Relaxed structures from a DFT study of the reaction Si-Si + H2 → Si-H + H-Si of one molecule with one Si-Si bond in hydrogenated amorphous silicon carbide (SiC:H) with 42% H (modelled as Si40C44H60)

They can include metastable forms, forms that only their symmetry keeps from distorting, and reference structures, such as a clean host or a free molecule. Many lattices were held, and may come from another functional. Learned potentials proposed many of the starting structures, and made any amorphous part.

A cell of the film with the gas or its products, at a minimum along the reaction's path (44 C, 62 H and 40 Si atoms), relaxed in r2SCAN+rVV10:
146
Lattice="11.3069 0.6532 0.2007 0.643 11.8084 0.0345 0.1989 0.0314 11.1319" pbc="T T T"
C 3.949 2.882 0.416
Si 8.915 5.279 0.36
H 11.09 6.222 0.524
H 3.023 10.414 0.494
H 3.547 1.889 0.628
C 10.291 12.191 0.551
H 1.602 6.129 0.714
Si 9.049 2.152 0.791
C 7.13 2.293 0.779
Si 1.431 8.546 0.901
Si 5.661 5.461 0.957
H 5.383 6.93 0.953
C 10.828 9.3 1.071
Si 6.527 0.6 1.243
C 10.306 6.122 1.284
H 1.515 4.416 1.483
C 7.418 5.148 1.63
H 5.509 10.279 1.668
H 5.18 0.731 1.82
Si 3.936 4.076 1.84
C 8.158 8.271 1.864
Si 10.042 10.962 2.012
H 10.717 5.47 2.059
Si 10.046 7.853 2.053
H 2.979 1.082 2.221
Si 7.481 3.368 2.295
C 2.181 4.534 2.341
C 9.274 2.815 2.508
H 10.071 3.552 2.545
C 8.195 11.441 2.546
C 2.126 8.546 2.627
H 2.087 5.54 2.749
Si 7.53 6.672 2.69
C 5.593 10 2.728
H 2.773 7.681 2.822
H 4.998 9.088 2.813
H 2.727 9.449 2.791
Si 7.468 9.757 3.02
H 1.85 3.825 3.109
C 3.414 1.122 3.223
H 9.391 2.11 3.333
H 0.428 6.258 3.292
Si 4.597 2.631 3.47
H 5.306 5.891 3.5
C 6.512 2.518 3.606
H 8.645 6.466 3.663
C 5.972 6.732 3.737
H 5.374 7.637 3.652
C 10.978 7.653 3.794
Si 0.703 8.585 3.816
C 10.88 10.718 3.766
H 2.571 1.323 3.908
Si 4.815 11.316 3.86
H 11.485 11.611 4.011
Si 7.067 0.768 4.073
H 10.276 4.994 4.107
H 10.473 4.384 4.488
H 8.042 4.922 4.574
H 3.767 10.594 4.649
H 3.315 5.648 4.867
C 8.017 9.671 4.921
H 0.987 4.411 5.024
C 6.119 11.952 5.004
H 9.262 1.342 5.176
C 4.491 3.223 5.232
H 1.276 8.727 5.184
Si 9.62 10.712 5.227
Si 6.386 3.373 5.265
C 8.436 0.648 5.366
C 7.45 4.872 5.502
Si 6.576 6.518 5.48
H 1.431 2.839 5.636
Si 10.377 7.206 5.628
Si 3.269 4.482 5.803
C 1.478 3.913 5.867
Si 8.26 8.052 5.851
Si 4.862 1.549 6.084
Si 6.692 10.534 6.053
H 9.436 3.345 6.174
H 2.581 0.777 6.307
H 11.457 7.927 6.347
H 5.606 9.533 6.303
H 5.462 6.597 6.458
C 6.518 2.165 6.653
Si 8.785 4.549 6.776
C 3.358 1.02 7.045
H 10.904 9.53 7.021
C 10.189 10.354 7.007
Si 7.756 0.874 7.117
H 3.646 5.046 7.121
C 10.148 5.838 7.09
H 12.054 12.402 7.22
H 11.093 2.541 7.295
Si 0.403 4.202 7.398
H 2.629 8.008 7.492
H 2.961 1.819 7.681
C 8.326 8.164 7.724
C 7.403 11.173 7.701
H 4.137 11.936 7.689
H 5.441 4.3 7.844
Si 11.028 11.681 8.022
Si 6.396 3.193 8.089
Si 8.721 9.879 8.143
C 11.087 3.181 8.181
H 7.352 7.936 8.17
H 6.505 6.283 8.339
H 11.479 8.442 8.251
C 8.037 4.029 8.405
H 3.168 10.62 8.504
Si 9.634 7.031 8.569
C 2.736 7.922 8.586
C 8.985 1.023 8.693
H 0.533 2.091 8.654
H 2.449 4.31 8.771
H 3.795 7.69 8.779
C 1.486 4.835 8.854
H 4.579 2.183 9.045
Si 9.436 2.939 9.064
C 11.193 7.914 9.175
Si 6.46 11.943 9.236
C 5.64 1.995 9.266
Si 7.27 5.495 9.329
Si 2.346 9.656 9.262
Si 1.596 6.641 9.365
C 11.853 10.81 9.432
H 5.12 11.309 9.353
H 0.99 4.394 9.738
H 4.992 4.929 9.898
C 9.111 9.794 9.982
C 8.599 6.556 10.147
Si 10.84 9.392 10.246
H 0.856 0.794 10.305
Si 9.161 11.658 10.321
C 5.951 4.758 10.411
H 3.576 3.313 10.696
H 6.693 8.566 10.704
Si 0.894 11.279 10.672
Si 5.895 2.902 10.841
C 9.778 3.585 10.822
C 7.348 11.59 10.81
H 10.874 3.681 10.91
Si 8.145 8.352 10.976
H 7.16 10.535 11.009
C 2.314 10.082 11.131
H 3.208 6.945 11.176
C 2.103 6.953 11.164

A cell of the film after the reaction (44 C, 62 H and 40 Si atoms), relaxed in r2SCAN+rVV10:
146
Lattice="11.3069 0.6532 0.2007 0.643 11.8084 0.0345 0.1989 0.0314 11.1319" pbc="T T T"
C 1.895 6.937 0.069
H 3 6.919 0.092
Si 8.904 5.302 0.35
C 3.96 2.877 0.408
H 3.015 10.435 0.496
C 10.293 12.214 0.536
H 3.567 1.88 0.617
H 11.104 6.198 0.588
Si 9.061 2.178 0.803
C 7.14 2.306 0.774
H 1.581 6.152 0.755
Si 5.641 5.469 0.929
H 5.359 6.937 0.917
Si 1.421 8.571 0.917
C 10.818 9.329 1.041
Si 6.534 0.613 1.23
C 10.274 6.144 1.302
H 1.49 4.379 1.464
C 7.396 5.166 1.608
H 5.499 10.298 1.638
H 5.185 0.742 1.805
Si 3.921 4.076 1.828
C 8.128 8.293 1.82
Si 10.019 7.898 2.023
Si 10.046 10.985 1.993
H 10.619 5.513 2.13
H 2.972 1.1 2.219
Si 7.477 3.393 2.287
C 2.155 4.509 2.321
C 9.274 2.853 2.528
C 8.198 11.451 2.531
H 10.066 3.599 2.607
H 2.041 5.513 2.731
Si 7.497 6.695 2.662
C 2.12 8.605 2.65
C 5.585 10.016 2.698
H 4.991 9.104 2.78
H 2.735 9.502 2.783
H 2.754 7.732 2.853
Si 7.457 9.766 2.977
H 1.831 3.801 3.094
H 0.426 6.43 3.139
C 3.414 1.134 3.218
H 9.366 2.146 3.353
H 5.245 5.902 3.397
Si 4.601 2.639 3.467
C 6.519 2.531 3.598
H 8.609 6.497 3.623
H 5.318 7.637 3.614
C 5.911 6.726 3.689
C 10.949 7.771 3.719
C 10.879 10.779 3.749
Si 0.677 8.645 3.815
Si 4.819 11.327 3.838
H 2.577 1.337 3.91
H 11.439 11.696 4.002
Si 7.08 0.776 4.053
H 8.02 4.983 4.577
H 10.596 5.295 4.598
H 3.786 10.599 4.64
H 3.149 5.519 4.789
C 8.015 9.644 4.893
C 6.14 11.954 4.969
H 0.98 3.574 5.119
H 9.276 1.307 5.174
C 4.502 3.21 5.237
H 1.186 8.698 5.221
Si 9.62 10.697 5.204
Si 6.399 3.378 5.262
Si 10.79 6.583 5.329
H 9.202 7.253 5.324
C 8.433 0.632 5.361
C 7.436 4.908 5.509
H 0.906 6.179 5.525
Si 6.42 6.478 5.458
Si 3.219 4.418 5.792
Si 8.036 8.049 5.851
Si 6.692 10.55 6.032
Si 4.885 1.536 6.069
H 9.464 3.412 6.122
C 1.551 3.624 6.054
H 2.64 0.664 6.296
H 1.764 2.578 6.309
H 5.605 9.547 6.282
H 5.272 6.482 6.394
C 6.533 2.163 6.644
Si 8.806 4.584 6.774
C 3.444 0.843 7.022
H 10.896 9.468 6.981
C 10.201 10.316 6.972
Si 7.759 0.868 7.109
H 3.608 5.077 7.063
C 10.205 5.845 7.146
H 12.04 12.4 7.172
H 11.057 2.551 7.318
Si 0.422 4.154 7.48
H 2.677 7.981 7.526
H 4.318 11.676 7.486
C 8.359 8.145 7.669
C 7.405 11.165 7.684
H 3.038 1.477 7.816
H 5.425 4.291 7.82
Si 11.037 11.665 7.991
Si 6.394 3.197 8.074
H 7.408 7.884 8.148
Si 8.727 9.869 8.111
C 11.055 3.152 8.231
H 11.536 8.434 8.231
H 6.505 6.287 8.313
C 8.033 4.034 8.388
Si 9.683 7.03 8.541
H 3.19 10.618 8.522
C 2.763 7.915 8.623
C 8.98 1.006 8.675
H 0.491 2.023 8.688
H 2.498 4.323 8.81
H 3.82 7.694 8.841
C 1.522 4.818 8.911
H 4.587 2.184 9.041
Si 9.408 2.933 9.075
C 11.224 7.927 9.16
Si 6.466 11.941 9.229
C 5.65 1.996 9.257
Si 7.277 5.503 9.31
Si 2.358 9.658 9.272
Si 1.612 6.638 9.398
C 11.866 10.825 9.413
H 5.127 11.311 9.356
H 1.062 4.373 9.812
H 4.993 4.925 9.865
C 9.116 9.793 9.946
C 8.608 6.573 10.117
Si 10.851 9.409 10.223
H 0.871 0.807 10.309
Si 9.166 11.662 10.299
C 5.95 4.764 10.386
H 6.69 8.578 10.638
H 3.583 3.304 10.688
Si 0.898 11.294 10.661
Si 5.905 2.91 10.831
C 9.763 3.605 10.824
C 7.36 11.595 10.801
H 10.86 3.71 10.884
Si 8.138 8.36 10.938
H 7.172 10.541 11.009
C 2.309 10.096 11.135

A cell of the film with the gas or its products, at a minimum along the reaction's path (44 C, 62 H and 40 Si atoms), relaxed in r2SCAN+rVV10:
146
Lattice="11.5108 0.0147 0.3365 0.017 11.3964 0.351 0.337 0.3487 11.2962" pbc="T T T"
C 2.812 0.762 0.315
H 0.615 6.446 0.309
H 7.353 1.205 0.4
Si 1.045 1.436 0.475
H 10.139 3.786 0.48
C 4.071 3.725 0.609
H 8.867 6.16 0.645
H 6.566 8.023 0.563
H 3.132 4.285 0.682
C 11.082 0.296 1.042
C 7.961 0.458 0.959
Si 10.285 8.044 1.003
H 5.29 10.116 1.135
Si 9.536 1.447 1.271
H 6.9 5.273 1.462
C 9.374 6.535 1.543
H 4.453 3.552 1.62
Si 1.624 8.892 1.736
H 10.127 5.773 1.799
C 0.982 2.497 2.03
H 1.718 3.313 2.062
H 1.849 5.683 2.243
C 5.192 10.479 2.166
Si 6.669 0.122 2.324
H 4.648 6.662 2.31
Si 3.517 11.405 2.285
H 6.614 8.386 2.421
H 6.151 1.513 2.536
H 11.507 2.973 2.499
C 7.119 5.136 2.53
C 11.174 8.877 2.474
H 7.707 4.21 2.598
H 9.571 1.957 2.674
Si 2.256 7.024 2.741
H 8.197 8.952 2.795
Si 10.965 10.657 2.904
H 6.17 4.968 3.032
Si 8.232 6.601 2.978
C 2.703 9.845 2.957
H 3.712 2.238 3.123
C 4.125 7.17 3.136
C 7.405 8.274 3.169
Si 4.369 9.088 3.242
C 3.292 1.242 3.31
H 9.585 10.834 3.404
Si 1.442 1.445 3.577
H 11.346 4.936 3.853
C 0.584 11.145 4.054
H 3.781 0.851 4.21
C 1.177 7.703 4.222
Si 10.819 8.067 4.246
H 4.061 4.77 4.334
H 1.833 5.05 4.335
C 7.242 10.974 4.396
C 9.327 6.617 4.499
Si 1.751 9.669 4.528
H 8.278 11.283 4.54
H 6.62 0.193 4.727
H 0.568 3.396 4.671
Si 4.459 6.163 4.726
H 8.493 3.687 4.798
Si 6.868 9.17 4.761
H 6.003 2.497 4.95
H 6.414 4.773 4.95
Si 10.405 5.217 4.978
C 5.02 9.23 4.981
H 9.733 0.407 5.116
C 1.177 2.588 5.089
H 9.955 2.735 5.056
H 2.167 3.048 5.228
Si 1.544 6.186 5.236
C 9.436 3.65 5.358
C 6.22 5.748 5.409
H 4.745 8.266 5.439
H 6.118 2.382 5.678
H 4.468 0.318 5.848
C 10.538 9.138 5.812
Si 10.957 11.015 5.799
Si 7.925 6.552 5.851
C 3.145 6.58 6.105
C 7.515 8.292 6.317
H 5.912 5.468 6.431
C 11.435 5.901 6.444
C 2.469 9.789 6.428
Si 4.349 10.243 6.392
H 8.214 11.454 6.563
Si 0.544 2.109 6.808
H 3.373 5.843 6.891
Si 9.022 9.126 6.938
Si 11.346 7.764 7.028
Si 2.277 8.018 7.047
C 11.497 0.323 7.097
Si 9.125 3.752 7.189
C 8.381 5.504 7.428
C 8.427 10.877 7.466
H 5.341 7.119 7.56
H 8.084 2.791 7.663
H 1.67 4.588 7.774
H 7.372 5.211 7.776
Si 6.333 8.199 7.773
C 5.447 9.833 7.904
Si 1.486 10.758 7.888
H 3.747 0.393 7.95
H 6.335 1.023 7.985
C 10.759 3.317 8.045
Si 11.726 4.908 7.99
C 9.958 8.053 8.269
C 2.804 0.292 8.504
H 4.43 3.032 8.45
Si 6.838 11.014 8.465
Si 9.933 11.373 8.454
Si 2.134 2.048 8.607
Si 8.827 6.693 8.815
H 4.811 9.804 8.799
C 2.678 7.765 8.855
H 2.518 6.692 9.041
H 3.746 7.945 9.031
C 3.599 3.088 9.168
H 11.443 5.751 9.177
H 3.319 4.145 9.265
C 7.277 7.624 9.324
C 0.607 10.032 9.443
Si 10.372 9.406 9.48
C 9.891 0.859 9.711
Si 10.639 2.583 9.805
H 6.591 6.904 9.802
C 0.875 2.011 9.956
H 9.304 5.925 9.999
Si 1.651 8.675 10.131
C 7.201 10.629 10.241
H 11.449 6.963 10.524
H 4.758 10.971 10.48
Si 3.312 11.169 10.63
H 5.591 1.933 10.719
Si 7.662 8.87 10.681
H 6.348 11.004 10.807
Si 11.556 11.678 10.806
Si 4.222 2.514 10.882
C 0.466 7.534 10.953
C 9.458 9.374 11.144
Si 8.753 11.198 11.088
H 8.856 3.64 11.255
C 2.728 9.535 11.343
C 9.895 3.298 11.369
H 5.13 4.717 11.385
H 3.66 8.962 11.511

A cell of the film with the gas or its products, at a minimum along the reaction's path (44 C, 62 H and 40 Si atoms), relaxed in r2SCAN+rVV10:
146
Lattice="11.5108 0.0147 0.3365 0.017 11.3964 0.351 0.337 0.3487 11.2962" pbc="T T T"
H 7.422 1.199 0.335
C 2.884 0.738 0.363
Si 1.132 1.47 0.382
H 6.639 8.048 0.514
H 5.089 4.207 0.594
H 8.936 6.144 0.58
C 11.174 0.317 0.92
C 8.036 0.457 0.893
Si 10.349 8.04 0.921
H 5.28 10.147 1.097
Si 9.617 1.453 1.174
C 4.493 3.486 1.17
H 6.919 5.358 1.385
H 3.604 4.02 1.518
C 9.44 6.536 1.474
H 10.193 5.779 1.746
Si 1.678 8.882 1.673
C 1.02 2.512 1.935
H 5.09 3.189 2.033
H 1.761 3.32 2.013
C 5.235 10.474 2.145
H 1.892 5.67 2.176
Si 6.737 0.11 2.264
H 4.693 6.634 2.265
Si 3.542 11.371 2.318
H 11.549 2.998 2.388
C 7.161 5.18 2.441
H 6.681 8.425 2.353
C 11.226 8.871 2.391
H 6.237 1.498 2.495
H 7.741 4.247 2.46
H 9.668 1.965 2.575
Si 2.298 7.012 2.68
H 8.264 8.973 2.754
Si 11.025 10.658 2.779
Si 8.284 6.619 2.901
C 2.75 9.802 2.927
H 6.223 5.007 2.958
C 4.165 7.147 3.084
C 7.464 8.292 3.106
H 3.729 2.189 3.203
Si 4.42 9.059 3.201
H 9.633 10.86 3.242
C 3.272 1.204 3.34
Si 1.417 1.433 3.48
H 11.341 4.917 3.785
C 0.599 11.118 3.96
C 1.204 7.685 4.157
Si 10.851 8.053 4.165
H 3.674 0.792 4.272
H 4.076 4.753 4.301
H 1.858 5.029 4.283
C 7.304 10.967 4.338
C 9.355 6.621 4.43
H 0.546 3.439 4.451
Si 1.779 9.657 4.473
H 8.348 11.25 4.47
H 6.7 0.209 4.666
H 8.445 3.769 4.715
Si 4.48 6.145 4.677
Si 6.914 9.171 4.705
C 1.023 2.587 4.936
H 6.439 4.764 4.872
Si 10.41 5.214 4.915
C 5.069 9.212 4.935
H 9.742 0.369 5.007
H 9.852 2.749 4.964
Si 1.568 6.171 5.177
H 2.013 2.963 5.252
C 9.378 3.681 5.288
C 6.245 5.734 5.345
H 4.813 8.247 5.402
C 10.557 9.104 5.73
Si 10.954 10.957 5.687
H 4.555 0.309 5.79
Si 7.945 6.558 5.782
C 3.163 6.583 6.048
C 7.546 8.29 6.261
Si 4.401 10.238 6.337
H 5.943 5.443 6.365
C 11.453 5.89 6.375
C 2.51 9.818 6.379
Si 0.232 2.069 6.542
H 8.249 11.441 6.503
H 3.39 5.852 6.843
Si 9.055 9.112 6.879
C 11.468 0.265 6.976
Si 11.379 7.754 6.956
Si 2.304 8.034 6.985
Si 9.043 3.774 7.121
H 1.399 2.146 7.393
H 3.019 2.891 7.409
C 8.379 5.536 7.375
C 8.451 10.863 7.408
H 5.392 7.103 7.518
H 7.984 2.828 7.576
H 1.643 4.518 7.719
H 7.362 5.286 7.73
Si 6.373 8.195 7.726
Si 1.553 10.855 7.823
H 3.881 0.335 7.927
H 6.362 1.017 7.921
C 10.679 3.3 7.928
Si 11.712 4.861 7.898
C 5.483 9.822 7.861
C 10.008 8.054 8.21
Si 6.87 11.012 8.413
Si 9.955 11.349 8.388
C 2.93 0.389 8.473
Si 2.6 2.236 8.706
Si 8.866 6.705 8.762
C 2.729 7.776 8.785
H 4.845 9.786 8.755
H 3.801 7.946 8.937
H 2.563 6.706 8.981
H 4.635 3.59 9.055
H 11.4 5.662 9.108
C 7.325 7.642 9.277
C 0.687 10.069 9.349
Si 10.442 9.41 9.415
C 9.991 0.862 9.634
Si 10.733 2.588 9.703
C 3.821 3.262 9.713
C 1.034 2.073 9.814
H 6.644 6.923 9.764
H 9.333 5.926 9.941
H 3.254 4.168 9.989
Si 1.721 8.707 10.052
C 7.277 10.651 10.185
H 11.525 6.984 10.416
H 4.84 10.984 10.458
Si 7.728 8.89 10.625
Si 3.399 11.204 10.617
Si 11.682 11.712 10.686
H 6.445 11.037 10.775
C 0.528 7.555 10.855
H 5.755 1.788 10.955
Si 8.845 11.206 11.021
H 8.938 3.627 11.129
C 9.53 9.378 11.075
Si 4.454 2.467 11.245
C 9.979 3.299 11.266
C 2.788 9.554 11.285
H 3.717 8.973 11.446
H 1.028 6.814 11.496
H 10.541 4.145 11.679

A cell of the film after the reaction (44 C, 62 H and 40 Si atoms), relaxed in r2SCAN+rVV10:
146
Lattice="11.5108 0.0147 0.3365 0.017 11.3964 0.351 0.337 0.3487 11.2962" pbc="T T T"
C 2.889 0.748 0.322
H 7.437 1.203 0.344
H 0.702 6.438 0.264
Si 1.119 1.432 0.414
H 6.648 8.028 0.538
H 8.935 6.157 0.6
C 4.309 3.634 0.814
C 8.042 0.462 0.914
C 11.164 0.288 0.978
H 3.386 4.201 0.975
Si 10.371 8.03 0.957
H 5.326 10.162 1.112
Si 9.622 1.447 1.205
H 6.909 5.386 1.43
C 9.445 6.535 1.496
Si 1.702 8.882 1.702
H 4.763 3.417 1.784
H 10.181 5.763 1.77
C 1.026 2.49 1.955
H 1.775 3.29 2.024
H 1.948 5.671 2.203
C 5.256 10.503 2.153
Si 6.742 0.148 2.284
H 4.738 6.665 2.277
Si 3.566 11.402 2.3
H 11.557 2.982 2.41
H 6.696 8.455 2.375
C 11.256 8.863 2.425
H 6.232 1.544 2.48
H 7.776 4.274 2.472
C 7.176 5.195 2.478
H 9.664 1.962 2.606
Si 2.341 7.016 2.701
H 8.284 8.999 2.76
Si 11.031 10.64 2.839
Si 8.3 6.647 2.926
C 2.777 9.827 2.933
H 6.251 4.992 3.011
C 4.206 7.175 3.095
C 7.484 8.324 3.122
H 3.721 2.237 3.152
Si 4.449 9.089 3.212
C 3.295 1.242 3.32
H 9.64 10.817 3.313
Si 1.433 1.427 3.512
H 11.372 4.941 3.802
C 0.63 11.103 4.003
H 3.747 0.847 4.237
C 1.253 7.678 4.178
Si 10.893 8.054 4.197
H 4.13 4.776 4.286
H 1.899 5.016 4.304
C 9.4 6.691 4.437
C 7.308 11.017 4.363
H 0.681 3.476 4.5
Si 1.823 9.646 4.493
H 8.346 11.322 4.505
H 6.685 0.24 4.691
H 9.576 2.942 4.726
Si 4.521 6.168 4.682
Si 6.946 9.206 4.724
H 8.321 4.145 4.827
H 6.453 4.78 4.93
Si 10.437 5.275 4.918
C 5.099 9.235 4.949
C 1.031 2.558 4.982
H 9.759 0.159 5.059
C 9.288 3.85 5.249
Si 1.61 6.162 5.195
H 2.001 2.822 5.423
C 6.277 5.768 5.367
H 4.847 8.266 5.408
H 4.545 0.318 5.815
Si 7.984 6.586 5.8
C 10.637 9.052 5.798
Si 11.03 10.886 5.76
H 10.04 1.798 6.01
C 3.208 6.571 6.064
C 7.581 8.313 6.277
H 5.974 5.521 6.398
C 11.496 5.88 6.395
C 2.546 9.787 6.405
Si 4.424 10.242 6.36
H 8.3 11.425 6.541
Si 11.345 2.028 6.648
H 3.447 5.833 6.847
Si 9.105 9.096 6.916
Si 11.423 7.72 7.005
Si 2.349 8.007 7.017
C 11.574 0.241 7.055
Si 9.101 3.804 7.115
H 1.998 2.537 7.357
C 8.41 5.553 7.392
C 8.503 10.842 7.443
H 5.417 7.13 7.527
H 8.077 2.822 7.57
Si 0.261 4.851 7.594
H 7.393 5.28 7.732
Si 6.406 8.211 7.741
H 1.715 4.604 7.775
H 3.875 0.365 7.948
H 6.434 1.022 7.948
C 5.518 9.839 7.877
Si 1.584 10.79 7.861
C 10.755 3.316 7.966
C 10.043 8.026 8.252
Si 6.918 11.007 8.438
Si 10.006 11.317 8.421
C 2.925 0.311 8.497
H 4.632 3.118 8.632
Si 2.39 2.08 8.706
Si 8.886 6.694 8.794
C 2.769 7.756 8.821
H 4.882 9.802 8.771
H 2.61 6.684 9.012
H 3.837 7.938 8.988
H 11.426 5.687 9.118
C 7.345 7.641 9.296
C 3.801 3.115 9.351
C 0.707 10.031 9.406
H 3.463 4.154 9.469
Si 10.467 9.379 9.455
C 9.985 0.837 9.659
Si 10.721 2.562 9.714
H 6.655 6.922 9.77
C 0.972 2.006 9.873
H 9.331 5.902 9.974
Si 1.746 8.67 10.095
C 7.286 10.633 10.215
H 11.549 6.95 10.47
H 4.858 10.969 10.479
Si 3.414 11.16 10.629
Si 7.741 8.875 10.654
Si 11.654 11.667 10.746
H 6.446 11.017 10.792
H 5.732 1.839 10.851
C 0.553 7.525 10.905
Si 4.392 2.481 11.023
C 9.544 9.367 11.111
Si 8.845 11.192 11.052
H 8.95 3.626 11.168
C 9.988 3.284 11.285
C 2.821 9.524 11.316
H 3.749 8.946 11.489
H 5.338 4.639 11.566
H 10.568 4.126 11.683

A cell of the film after the gas was taken out (44 C, 60 H and 40 Si atoms), relaxed in r2SCAN+rVV10:
144
Lattice="11.5108 0.0147 0.3365 0.017 11.3964 0.351 0.337 0.3487 11.2962" pbc="T T T"
C 2.812 0.762 0.315
H 0.615 6.445 0.309
H 7.353 1.204 0.4
Si 1.045 1.435 0.475
H 10.139 3.785 0.479
C 4.071 3.725 0.608
H 8.867 6.159 0.645
H 6.565 8.022 0.564
H 3.132 4.285 0.682
C 11.081 0.296 1.042
C 7.961 0.457 0.959
Si 10.286 8.044 1.003
H 5.292 10.117 1.136
Si 9.535 1.447 1.271
H 6.89 5.294 1.458
C 9.375 6.535 1.543
H 4.455 3.553 1.618
Si 1.624 8.892 1.736
H 10.126 5.773 1.802
C 0.981 2.496 2.03
H 1.717 3.312 2.062
H 1.851 5.683 2.244
C 5.192 10.48 2.167
Si 6.668 0.126 2.325
H 4.648 6.663 2.31
Si 3.516 11.406 2.286
H 6.622 8.399 2.419
H 6.151 1.518 2.535
H 11.506 2.973 2.498
C 7.114 5.148 2.524
C 11.174 8.877 2.474
H 7.702 4.221 2.581
H 9.572 1.956 2.674
Si 2.257 7.024 2.742
H 8.205 8.96 2.8
Si 10.965 10.656 2.905
H 6.167 4.975 3.029
Si 8.231 6.607 2.978
C 2.704 9.845 2.957
H 3.712 2.238 3.124
C 4.126 7.171 3.137
C 7.409 8.283 3.17
Si 4.37 9.089 3.243
C 3.291 1.242 3.31
H 9.584 10.832 3.405
Si 1.441 1.445 3.577
H 11.346 4.935 3.853
C 0.584 11.145 4.055
H 3.78 0.85 4.21
C 1.178 7.703 4.223
Si 10.82 8.066 4.246
H 4.055 4.769 4.331
H 1.831 5.049 4.335
C 7.24 10.982 4.4
C 9.326 6.616 4.498
Si 1.752 9.669 4.528
H 8.277 11.289 4.54
H 6.619 0.206 4.731
H 0.566 3.395 4.672
Si 4.457 6.16 4.725
H 8.495 3.686 4.793
Si 6.868 9.174 4.762
H 6.408 4.757 4.955
Si 10.404 5.216 4.977
C 5.02 9.231 4.981
H 9.732 0.405 5.117
C 1.175 2.587 5.09
H 9.955 2.733 5.056
H 2.165 3.048 5.227
Si 1.544 6.185 5.236
C 9.436 3.648 5.357
C 6.218 5.736 5.411
H 4.748 8.266 5.44
H 4.476 0.32 5.848
C 10.538 9.136 5.812
Si 10.956 11.014 5.8
Si 7.924 6.548 5.85
C 3.145 6.58 6.105
C 7.514 8.289 6.316
H 5.91 5.468 6.435
C 11.434 5.9 6.443
C 2.47 9.79 6.428
Si 4.351 10.244 6.393
H 8.215 11.449 6.564
Si 0.543 2.108 6.808
H 3.373 5.842 6.892
Si 9.022 9.123 6.938
Si 11.347 7.762 7.029
Si 2.278 8.018 7.046
C 11.497 0.321 7.097
Si 9.124 3.75 7.189
C 8.382 5.503 7.428
C 8.428 10.872 7.467
H 5.341 7.118 7.562
H 8.085 2.79 7.663
H 1.67 4.587 7.772
H 7.374 5.209 7.778
Si 6.333 8.198 7.774
C 5.448 9.832 7.905
Si 1.486 10.758 7.889
H 3.747 0.392 7.952
H 6.339 1.023 7.981
C 10.759 3.316 8.044
Si 11.726 4.907 7.99
C 9.958 8.051 8.269
C 2.803 0.292 8.505
H 4.43 3.029 8.451
Si 6.839 11.014 8.465
Si 9.933 11.371 8.454
Si 2.133 2.048 8.608
Si 8.828 6.691 8.815
H 4.812 9.804 8.8
C 2.679 7.765 8.855
H 2.519 6.692 9.04
H 3.746 7.945 9.03
C 3.599 3.087 9.168
H 11.444 5.75 9.176
H 3.32 4.144 9.264
C 7.278 7.623 9.325
C 0.607 10.031 9.444
Si 10.372 9.405 9.481
C 9.89 0.858 9.711
Si 10.639 2.582 9.805
H 6.591 6.903 9.803
C 0.874 2.009 9.956
H 9.304 5.924 10
Si 1.652 8.674 10.131
C 7.202 10.628 10.241
H 11.449 6.962 10.524
H 4.758 10.971 10.48
Si 3.312 11.169 10.631
H 5.59 1.932 10.72
Si 7.663 8.869 10.681
H 6.349 11.003 10.807
Si 11.556 11.677 10.807
Si 4.221 2.514 10.882
C 0.467 7.533 10.953
C 9.459 9.373 11.144
Si 8.753 11.197 11.089
H 8.856 3.639 11.255
C 2.729 9.535 11.344
C 9.895 3.298 11.368
H 5.13 4.717 11.383
H 3.661 8.961 11.511
